Relaxed surfaces of MgGa2I8 (C2/m)

Miller indices refer to the conventional cell with roughly a = 14.8 Å, b = 10.2 Å, c = 7.0 Å, beta = 90.2°. A slab's termination, or an adsorbate's site, needn't be the most stable one. Unless it was free, the lattice is the bulk crystal's, which may come from another functional.

A (010) slab (6 Ga, 24 I and 3 Mg atoms), relaxed in r2SCAN+rVV10:
33
Lattice="6.8398 0 0 0.4773 14.5159 0 0 0 27.0116" pbc="T T F"
I 1.69 1.251 7.094
I 5.627 13.265 7.094
Mg 0 0 9.106
Ga 2.681 2.568 9.114
I 5.248 2.554 9.053
I 1.942 4.961 9.095
I 5.375 9.555 9.095
Ga 4.636 11.948 9.114
I 2.069 11.962 9.053
I 1.704 1.213 11.106
I 5.613 13.303 11.106
I 5.375 6.036 11.503
I 1.942 8.479 11.503
I 5.122 2.308 13.506
I 1.82 4.707 13.506
Ga 4.385 4.715 13.506
Mg 0.239 7.258 13.506
Ga 2.932 9.801 13.506
I 5.497 9.809 13.506
I 2.195 12.208 13.506
I 5.375 6.036 15.508
I 1.942 8.479 15.508
I 1.704 1.213 15.905
I 5.613 13.303 15.905
Mg 0 0 17.905
Ga 2.681 2.568 17.897
I 1.942 4.961 17.916
I 5.375 9.555 17.916
Ga 4.636 11.948 17.897
I 5.248 2.554 17.959
I 2.069 11.962 17.959
I 1.69 1.251 19.917
I 5.627 13.265 19.917
